Relaxed structures: P3121 GeO2(10-10) on Cmc21 Si2N2O(010)

3 cells of GeO2(10-10) on 2 of Si2N2O(010), with [1-210] along [001]; the film is strained by +4.7% and −1.6% in the plane and −0.9% along its normal. The learned potential PET-MAD placed the film on the substrate, for up to three pairs of terminations. DFT then relaxed up to 6 Å on each side of the interface, with the rest of the substrate held and the rest of the film rigid, and the same atoms of each slab alone.

The strained slab of P3121 GeO2(10-10) alone (45 Ge and 90 O atoms), relaxed in r2SCAN+rVV10:
135
Lattice="4.8488 0 0 0 17.7486 0 0 0 33.6" pbc="T T F"
O 0.786 1.968 6.811
O 1.234 4.902 6.822
O 0.791 7.885 6.808
O 1.232 10.82 6.824
O 0.778 13.8 6.813
O 1.23 16.733 6.822
Ge 0.692 0.419 7.681
Ge 1.39 3.383 7.691
Ge 0.695 6.337 7.678
Ge 1.392 9.301 7.691
Ge 0.687 12.251 7.683
Ge 1.385 15.215 7.691
O 3.051 2.933 8.044
O 3.054 8.851 8.045
O 3.046 14.764 8.045
O 3.878 0.193 8.123
O 3.881 6.111 8.12
O 3.874 12.023 8.127
Ge 3.101 1.462 9.036
Ge 3.103 7.379 9.035
Ge 3.096 13.294 9.038
O 1.499 0.789 9.213
O 1.502 6.706 9.211
O 1.494 12.622 9.216
O 0.74 3.765 9.268
O 0.739 9.681 9.267
O 0.735 15.598 9.268
O 3.755 1.932 10.569
O 3.757 7.847 10.568
O 3.752 13.765 10.57
Ge 4.778 3.361 10.741
Ge 4.778 9.277 10.741
Ge 4.776 15.193 10.742
O 3.89 4.826 11.078
O 3.89 10.742 11.078
O 3.89 16.659 11.078
O 1.044 2.864 12.001
O 1.044 8.78 12.001
O 1.044 14.696 12.001
O 1.647 0.027 12.367
O 1.647 5.943 12.367
O 1.647 11.86 12.367
Ge 3.287 5.391 12.617
Ge 3.287 11.308 12.617
Ge 3.287 17.224 12.617
Ge 0.862 1.452 13.027
Ge 0.862 7.368 13.027
Ge 0.862 13.284 13.027
O 4.072 0.899 13.28
O 4.072 6.816 13.28
O 4.072 12.732 13.28
O 3.469 3.978 13.641
O 3.469 9.894 13.641
O 3.469 15.81 13.641
O 1.458 2.011 14.571
O 1.458 7.927 14.571
O 1.458 13.843 14.571
Ge 2.433 3.424 14.935
Ge 2.433 9.34 14.935
Ge 2.433 15.256 14.935
O 1.461 4.84 15.297
O 1.461 10.756 15.297
O 1.461 16.672 15.297
O 3.468 2.864 16.228
O 3.468 8.78 16.228
O 3.468 14.696 16.228
O 4.072 0.027 16.595
O 4.072 5.943 16.595
O 4.072 11.86 16.595
Ge 0.863 5.391 16.844
Ge 0.863 11.308 16.844
Ge 0.863 17.224 16.844
Ge 3.286 1.452 17.254
Ge 3.286 7.368 17.254
Ge 3.286 13.284 17.254
O 1.647 0.899 17.507
O 1.647 6.816 17.507
O 1.647 12.732 17.507
O 1.045 3.978 17.869
O 1.045 9.894 17.869
O 1.045 15.81 17.869
O 3.882 2.011 18.799
O 3.882 7.927 18.799
O 3.882 13.843 18.799
Ge 0.008 3.424 19.163
Ge 0.008 9.34 19.163
Ge 0.008 15.256 19.163
O 3.885 4.84 19.524
O 3.885 10.756 19.524
O 3.885 16.672 19.524
O 1.044 2.864 20.456
O 1.044 8.78 20.456
O 1.044 14.696 20.456
O 1.647 0.027 20.822
O 1.647 5.943 20.822
O 1.647 11.86 20.822
Ge 3.287 5.391 21.072
Ge 3.287 11.308 21.072
Ge 3.287 17.224 21.072
Ge 0.885 1.448 21.469
Ge 0.885 7.364 21.469
Ge 0.885 13.281 21.469
O 4.083 0.932 21.665
O 4.083 6.848 21.665
O 4.083 12.765 21.665
O 3.301 4.149 22.29
O 3.301 10.065 22.29
O 3.301 15.982 22.29
O 1.587 1.924 22.986
O 1.587 7.841 22.986
O 1.587 13.757 22.986
Ge 2.64 4.331 23.896
Ge 2.64 10.248 23.896
Ge 2.64 16.164 23.896
O 0.973 4.805 24.026
O 0.973 10.721 24.026
O 0.973 16.637 24.026
Ge 2.267 1.463 24.527
O 3.385 5.906 24.531
Ge 2.267 7.38 24.527
O 3.385 11.823 24.531
Ge 2.267 13.296 24.527
O 3.385 17.739 24.531
O 3.132 2.95 24.868
O 3.132 8.866 24.868
O 3.132 14.782 24.868
Ge 0.234 5.449 25.572
Ge 0.234 11.365 25.572
Ge 0.234 17.281 25.572
O 1.022 1.107 25.671
O 1.022 7.023 25.671
O 1.022 12.939 25.671
O 4.684 4.476 26.81
O 4.684 10.393 26.81
O 4.684 16.309 26.81
